Relaxed structures: P63/mmc Al5C3N(0001) on Cm ScAl3N4(010) [wurtzite (11-20)]

6 cells of Al5C3N(0001) on 1 of ScAl3N4(010), with [1-100] along [001]; the film is strained by +1.5% and −2.8% in the plane and +0.4% along its normal. The learned potential PET-MAD placed the film on the substrate, for up to three pairs of terminations. DFT then relaxed up to 6 Å on each side of the interface, with the rest of the substrate held and the rest of the film rigid, and the same atoms of each slab alone.

The strained slab of P63/mmc Al5C3N(0001) alone (60 Al, 36 C and 12 N atoms), relaxed in r2SCAN+rVV10:
108
Lattice="5.592 0 0 0.0003 10.1111 0 0 0 32" pbc="T T F"
Al 2.648 1.663 6.577
Al 5.444 3.348 6.577
Al 2.648 5.032 6.577
Al 5.444 6.718 6.577
Al 2.648 8.403 6.577
Al 5.444 10.088 6.577
C 4.545 1.662 6.813
C 1.749 3.348 6.813
C 4.545 5.033 6.813
C 1.75 6.718 6.813
C 4.545 8.403 6.813
C 1.75 10.089 6.813
Al 4.524 1.663 8.749
Al 1.728 3.348 8.749
Al 4.524 5.033 8.749
Al 1.728 6.718 8.749
Al 4.524 8.403 8.749
Al 1.728 10.089 8.749
C 2.677 1.663 9.752
C 5.473 3.348 9.752
C 2.677 5.033 9.752
C 5.473 6.718 9.752
C 2.677 8.404 9.752
C 5.473 10.089 9.752
Al 0.83 1.663 10.749
Al 3.626 3.348 10.749
Al 0.83 5.034 10.749
Al 3.626 6.719 10.749
Al 0.83 8.404 10.749
Al 3.626 10.089 10.749
C 0.816 1.664 12.665
C 3.611 3.349 12.665
C 0.816 5.035 12.665
C 3.612 6.72 12.665
C 0.816 8.405 12.665
C 3.612 10.09 12.665
Al 2.716 1.664 12.962
Al 5.512 3.349 12.962
Al 2.716 5.035 12.962
Al 5.512 6.72 12.962
Al 2.716 8.405 12.962
Al 5.512 10.09 12.962
Al 0.818 1.663 14.962
N 2.715 1.663 14.962
Al 3.614 3.349 14.962
N 5.511 3.348 14.962
Al 0.818 5.034 14.962
N 2.715 5.034 14.962
Al 3.614 6.719 14.962
N 5.511 6.719 14.962
Al 0.818 8.404 14.962
N 2.716 8.404 14.962
Al 3.614 10.089 14.962
N 5.511 10.089 14.962
Al 2.716 1.662 16.961
Al 5.512 3.347 16.961
Al 2.716 5.032 16.961
Al 5.512 6.718 16.961
Al 2.716 8.403 16.961
Al 5.512 10.088 16.961
C 0.816 1.662 17.259
C 3.612 3.347 17.259
C 0.816 5.032 17.259
C 3.612 6.717 17.259
C 0.816 8.402 17.259
C 3.612 10.088 17.259
Al 0.833 1.662 19.177
Al 3.629 3.348 19.177
Al 0.833 5.033 19.177
Al 3.629 6.718 19.177
Al 0.834 8.403 19.177
Al 3.63 10.088 19.177
C 2.683 1.661 20.172
C 5.48 3.347 20.172
C 2.684 5.032 20.172
C 5.48 6.717 20.172
C 2.684 8.402 20.172
C 5.48 10.087 20.172
Al 4.53 1.661 21.166
Al 1.735 3.346 21.166
Al 4.531 5.032 21.166
Al 1.735 6.717 21.166
Al 4.531 8.402 21.166
Al 1.735 10.087 21.166
C 4.542 1.659 23.076
C 1.746 3.344 23.076
C 4.542 5.029 23.076
C 1.746 6.714 23.076
C 4.542 8.399 23.076
C 1.746 10.085 23.076
Al 2.641 1.659 23.401
Al 5.437 3.344 23.401
Al 2.641 5.029 23.401
Al 5.437 6.714 23.401
Al 2.641 8.399 23.401
Al 5.437 10.085 23.401
Al 4.536 1.657 25.299
Al 1.74 3.343 25.299
Al 4.536 5.028 25.299
Al 1.74 6.713 25.299
Al 4.536 8.398 25.299
Al 1.74 10.083 25.299
N 2.642 1.657 25.437
N 5.439 3.343 25.437
N 2.643 5.028 25.437
N 5.439 6.713 25.437
N 2.643 8.398 25.437
N 5.439 10.083 25.437

The interface (96 Al, 36 C, 60 N and 12 Sc atoms), relaxed in r2SCAN+rVV10:
204
Lattice="5.592 0 0 0.0003 10.1111 0 0 0 53.76" pbc="T T F"
Sc 2.716 4.989 7.41
N 4.553 9.406 7.491
N 4.642 4.471 7.694
N 2.858 1.934 7.776
N 2.779 6.927 7.771
Al 3.014 0.13 7.86
Al 4.407 7.66 7.895
Al 4.484 2.709 7.987
N 1.727 4.414 9.105
Sc 0.026 10.06 9.086
Al 1.829 2.548 9.231
Al 5.574 5.096 9.183
N 0.002 7.06 9.239
Al 1.869 7.601 9.227
N 2.005 9.515 9.224
N 0.006 2.033 9.282
Al 2.841 0.035 10.831
N 2.82 2.008 10.835
N 4.776 4.523 10.828
Sc 2.772 5.04 10.762
N 4.581 9.48 10.763
Al 4.686 2.615 10.872
N 2.784 7.117 10.85
Al 4.636 7.603 10.856
N 0.002 2.079 12.416
Al 1.863 2.544 12.416
N 1.758 4.414 12.416
Al 0.037 5.108 12.416
N 0.039 7.068 12.416
Al 1.907 7.681 12.416
N 1.998 9.583 12.416
Sc 0.002 10.11 12.416
Al 2.833 0.052 14.017
N 2.835 2.012 14.017
Al 4.702 2.625 14.017
N 4.794 4.527 14.017
Sc 2.797 5.054 14.017
N 2.798 7.134 14.017
Al 4.659 7.6 14.017
N 4.554 9.47 14.017
N 0.002 2.079 15.618
Al 1.863 2.544 15.618
N 1.758 4.414 15.618
Al 0.037 5.108 15.618
N 0.039 7.068 15.618
Al 1.907 7.681 15.618
N 1.998 9.583 15.618
Sc 0.002 10.11 15.618
Al 2.833 0.052 17.219
N 2.835 2.012 17.219
Al 4.702 2.625 17.219
N 4.794 4.527 17.219
Sc 2.797 5.054 17.219
N 2.798 7.134 17.219
Al 4.659 7.6 17.219
N 4.554 9.47 17.219
N 0.002 2.079 18.819
Al 1.863 2.544 18.819
N 1.758 4.414 18.819
Al 0.037 5.108 18.819
N 0.039 7.068 18.819
Al 1.907 7.681 18.819
N 1.998 9.583 18.819
Sc 0.002 10.11 18.819
Al 2.842 0.068 20.4
N 2.832 2.028 20.426
Al 4.707 2.601 20.421
N 4.792 4.517 20.414
Sc 2.793 5.02 20.432
N 2.801 7.103 20.396
Al 4.648 7.615 20.413
N 4.573 9.488 20.453
N 1.984 9.584 21.935
N 5.578 1.993 22.007
Al 1.823 2.519 22.018
N 1.735 4.397 22.043
Al 0.025 5.125 22
N 0.01 7.106 22.037
Al 1.895 7.689 21.952
Sc 5.566 10.017 22.148
N 4.756 4.452 23.533
N 2.765 7.083 23.547
Al 2.702 0.028 23.604
Al 4.667 2.576 23.568
Sc 2.797 5.032 23.634
N 2.803 2 23.66
Al 4.577 7.595 23.676
N 4.418 9.477 23.793
Al 1.617 7.662 24.888
N 1.572 9.466 24.868
N 0.012 2.194 25.148
Al 0.009 4.923 25.101
N 5.574 6.817 25.113
Al 1.81 2.631 25.173
N 1.824 4.487 25.298
Sc 5.404 0.097 25.409
N 4.696 4.652 26.938
Al 5.477 2.738 27.024
Al 2.667 4.713 26.976
Al 5.542 6.61 27.042
N 1.893 2.725 27.248
N 1.871 6.498 27.348
N 4.629 1.093 27.525
N 4.616 8.137 27.575
N 1.786 9.676 27.717
Al 2.758 1.129 27.787
Al 2.761 8.098 27.799
Al 5.565 9.651 28.045
Al 4.667 4.641 29.336
Al 1.832 2.998 29.373
Al 1.816 6.267 29.398
Al 4.668 1.336 29.6
Al 4.654 7.914 29.629
C 2.78 4.63 29.716
Al 1.867 9.686 29.733
C 5.564 2.996 29.81
C 2.749 1.309 29.863
C 5.555 6.264 29.858
C 2.739 7.957 29.886
C 5.516 9.687 29.979
Al 0.004 3.001 31.736
Al 2.806 4.631 31.677
Al 2.773 1.317 31.782
Al 5.592 6.262 31.761
Al 2.768 7.946 31.793
Al 5.542 9.685 31.855
C 4.624 1.259 32.768
C 1.828 2.944 32.768
C 4.624 4.629 32.768
C 1.828 6.314 32.768
C 4.625 7.999 32.768
C 1.829 9.685 32.768
Al 0.883 1.258 33.763
Al 3.679 2.943 33.763
Al 0.883 4.629 33.763
Al 3.679 6.314 33.763
Al 0.883 7.999 33.763
Al 3.679 9.684 33.763
C 0.902 1.26 35.68
C 3.699 2.945 35.68
C 0.903 4.63 35.68
C 3.699 6.316 35.68
C 0.903 8.001 35.68
C 3.699 9.686 35.68
Al 4.594 1.26 35.978
Al 1.798 2.946 35.978
Al 4.594 4.631 35.978
Al 1.798 6.316 35.978
Al 4.594 8.001 35.978
Al 1.798 9.686 35.978
Al 0.901 1.26 37.977
N 4.595 1.261 37.978
N 1.799 2.946 37.978
Al 3.696 2.945 37.977
Al 0.901 4.63 37.977
N 4.595 4.631 37.978
N 1.799 6.316 37.978
Al 3.697 6.316 37.977
Al 0.901 8.001 37.977
N 4.595 8.001 37.978
N 1.8 9.687 37.978
Al 3.697 9.686 37.977
Al 4.594 1.262 39.979
Al 1.798 2.947 39.979
Al 4.594 4.632 39.979
Al 1.798 6.317 39.979
Al 4.595 8.002 39.979
Al 1.799 9.688 39.979
C 0.903 1.262 40.277
C 3.699 2.947 40.277
C 0.903 4.632 40.277
C 3.699 6.317 40.277
C 0.903 8.002 40.277
C 3.7 9.688 40.277
Al 0.891 1.258 42.19
Al 3.687 2.943 42.19
Al 0.891 4.628 42.19
Al 3.687 6.313 42.19
Al 0.891 7.999 42.19
Al 3.687 9.684 42.19
C 4.634 1.259 43.176
C 1.838 2.944 43.176
C 4.634 4.63 43.176
C 1.838 6.315 43.176
C 4.634 8 43.176
C 1.838 9.685 43.176
Al 2.785 1.259 44.187
Al 5.581 2.944 44.187
Al 2.785 4.629 44.187
Al 5.581 6.315 44.187
Al 2.785 8 44.187
Al 5.581 9.685 44.187
C 2.772 1.258 46.127
C 5.568 2.944 46.127
C 2.772 4.629 46.127
C 5.568 6.314 46.127
C 2.772 7.999 46.127
C 5.569 9.684 46.127
Al 4.67 1.259 46.38
Al 1.874 2.944 46.38
Al 4.67 4.629 46.38
Al 1.874 6.314 46.38
Al 4.67 7.999 46.38
Al 1.874 9.685 46.38

The strained slab of P63/mmc Al5C3N(0001) alone (60 Al, 36 C and 12 N atoms), relaxed in r2SCAN+rVV10:
108
Lattice="5.592 0 0 0.0003 10.1111 0 0 0 32" pbc="T T F"
N 4.682 1.241 6.566
N 1.886 2.926 6.566
N 4.682 4.611 6.566
N 1.887 6.296 6.566
N 4.682 7.981 6.566
N 1.886 9.666 6.566
Al 2.788 1.24 6.702
Al 5.584 2.926 6.702
Al 2.788 4.611 6.702
Al 5.584 6.296 6.702
Al 2.788 7.981 6.702
Al 5.584 9.666 6.702
Al 4.68 1.241 8.597
Al 1.884 2.926 8.597
Al 4.68 4.611 8.597
Al 1.884 6.296 8.597
Al 4.68 7.981 8.597
Al 1.884 9.666 8.597
C 2.779 1.241 8.914
C 5.575 2.926 8.914
C 2.779 4.611 8.914
C 5.575 6.296 8.914
C 2.779 7.981 8.914
C 5.575 9.667 8.914
Al 2.795 1.241 10.828
Al 5.592 2.926 10.828
Al 2.796 4.611 10.828
Al 5.592 6.297 10.828
Al 2.796 7.982 10.828
Al 5.592 9.667 10.828
C 4.641 1.241 11.826
C 1.845 2.927 11.826
C 4.642 4.612 11.826
C 1.846 6.297 11.826
C 4.642 7.982 11.826
C 1.846 9.667 11.826
Al 0.9 1.241 12.82
Al 3.696 2.926 12.82
Al 0.9 4.612 12.82
Al 3.696 6.297 12.82
Al 0.9 7.982 12.82
Al 3.696 9.667 12.82
C 0.92 1.243 14.738
C 3.716 2.928 14.738
C 0.92 4.613 14.738
C 3.716 6.298 14.738
C 0.92 7.984 14.738
C 3.716 9.669 14.738
Al 4.611 1.243 15.036
Al 1.815 2.928 15.036
Al 4.611 4.614 15.036
Al 1.815 6.299 15.036
Al 4.611 7.984 15.036
Al 1.815 9.669 15.036
Al 0.918 1.243 17.035
N 4.612 1.243 17.036
N 1.816 2.929 17.036
Al 3.714 2.928 17.035
Al 0.918 4.613 17.035
N 4.612 4.614 17.036
N 1.817 6.299 17.036
Al 3.714 6.298 17.035
Al 0.918 7.984 17.035
N 4.613 7.984 17.036
N 1.817 9.669 17.036
Al 3.714 9.669 17.035
Al 4.611 1.245 19.037
Al 1.815 2.93 19.037
Al 4.612 4.615 19.037
Al 1.816 6.3 19.037
Al 4.612 7.985 19.037
Al 1.816 9.671 19.037
C 0.92 1.245 19.334
C 3.716 2.93 19.334
C 0.92 4.615 19.334
C 3.716 6.3 19.334
C 0.921 7.985 19.334
C 3.717 9.67 19.334
Al 0.908 1.241 21.248
Al 3.704 2.926 21.248
Al 0.908 4.611 21.248
Al 3.704 6.296 21.248
Al 0.908 7.981 21.248
Al 3.704 9.667 21.248
C 4.651 1.242 22.233
C 1.855 2.927 22.233
C 4.651 4.612 22.233
C 1.855 6.298 22.233
C 4.651 7.983 22.233
C 1.855 9.668 22.233
Al 2.802 1.242 23.244
Al 0.006 2.927 23.244
Al 2.802 4.612 23.244
Al 0.006 6.297 23.244
Al 2.803 7.983 23.244
Al 0.006 9.668 23.244
C 2.789 1.241 25.185
C 5.585 2.926 25.185
C 2.789 4.612 25.185
C 5.585 6.297 25.185
C 2.79 7.982 25.185
C 5.586 9.667 25.185
Al 4.687 1.241 25.438
Al 1.891 2.927 25.438
Al 4.687 4.612 25.438
Al 1.891 6.297 25.438
Al 4.688 7.982 25.438
Al 1.891 9.667 25.438
